Relaxed structures from a DFT study of the gas-phase ligand exchange WF6 + Al(CH3)3 → W(CH3)F5 + Al(CH3)2F

They can include metastable forms and fragments. Learned potentials proposed many of the starting structures.

A free molecule (1 C, 5 F, 3 H and 1 W atoms, singlet), relaxed in ωB97X-D3(BJ):
10
pbc="F F F"
W 0.131 0.423 0.669
C -0.276 -0.689 -1.078
H 0.636 -0.902 -1.649
H -0.747 -1.634 -0.763
H -0.973 -0.098 -1.693
F -1.005 -0.511 1.775
F -1.32 1.546 0.52
F 0.961 1.526 -0.567
F 1.263 1.305 1.86
F 1.33 -0.966 0.926

The products' complex (1 Al, 3 C, 6 F, 9 H and 1 W atoms, singlet), relaxed in ωB97X-D3(BJ):
20
pbc="F F F"
W 1.255 -0.363 -1.248
F 0.544 1.204 -1.901
F 3.065 -0.188 -0.949
F -0.663 -0.297 -0.396
F 1.918 -0.507 -2.974
F 1.438 -1.638 0.093
F 1.217 0.846 0.476
Al -0.499 0.771 1.096
C -0.586 -0.338 2.683
H 0.007 -1.26 2.568
H -1.623 -0.633 2.917
H -0.2 0.196 3.568
C -1.394 2.461 0.783
H -1.088 3.221 1.522
H -2.49 2.361 0.867
H -1.172 2.864 -0.218
C 0.19 -1.984 -2.101
H -0.391 -1.567 -2.938
H -0.46 -2.454 -1.356
H 0.932 -2.695 -2.491
